Relaxed structures from a DFT study of the gas-phase abstraction RuF5 + H → RuF4 + HF

They can include metastable forms and fragments. Learned potentials proposed many of the starting structures.

A free molecule (4 F and 1 Ru atoms, quintet), relaxed in ωB97X-D3(BJ):
5
pbc="F F F"
Ru 0 0 0
F -1.092 -0.049 -1.475
F -0.921 -1.382 0.784
F 0.582 1.688 -0.429
F 1.431 -0.258 1.12

The products' complex (5 F, 1 H and 1 Ru atoms, quintet), relaxed in ωB97X-D3(BJ):
7
pbc="F F F"
Ru -0.391 -0.106 -0.587
F -0.499 1.476 -1.507
F -2.008 0.228 0.225
F -0.161 -1.601 0.492
F 1.007 -0.657 -1.648
F 0.986 0.718 1.251
H 1.066 -0.058 1.773

The reactants' complex (5 F, 1 H and 1 Ru atoms, quintet), relaxed in ωB97X-D3(BJ):
7
pbc="F F F"
Ru -0.123 0.029 0.096
F -0.429 1.398 -1.084
F -1.52 0.358 1.178
F 1.086 1.09 0.971
F 0.523 -1.42 1.011
F -0.989 -1.111 -1.048
H 1.452 -0.344 -1.124

The reactants' complex (5 F, 1 H and 1 Ru atoms, quintet), relaxed in ωB97X-V:
7
pbc="F F F"
Ru -0.116 0.028 0.093
F -0.432 1.397 -1.081
F -1.5 0.362 1.191
F 1.108 1.083 0.952
F 0.536 -1.422 0.999
F -1.001 -1.109 -1.036
H 1.405 -0.341 -1.119
